Relaxed structures from a DFT study of gaseous WHF; name: fluorohydridotungsten

They can include metastable forms and fragments. An ion may have rearranged or come apart. Learned potentials proposed many of the starting structures.

The neutral form of WHF (1 F, 1 H and 1 W atoms, quintet), relaxed in ωB97X-D3(BJ):
3
pbc="F F F"
W -0.375 0.298 -0.313
H -0.735 -1.388 -0.213
F 1.11 1.089 0.527

The cation of WHF (1 F, 1 H and 1 W atoms, charge +1, quartet), relaxed in ωB97X-D3(BJ):
3
pbc="F F F"
W -0.422 0.325 -0.304
H -0.631 -1.334 -0.123
F 1.053 1.009 0.427

The anion of WHF (1 F, 1 H and 1 W atoms, charge -1, quartet), relaxed in ωB97X-D3(BJ):
3
pbc="F F F"
W -0.262 0.229 -0.243
H -0.947 -1.404 -0.341
F 1.209 1.174 0.584
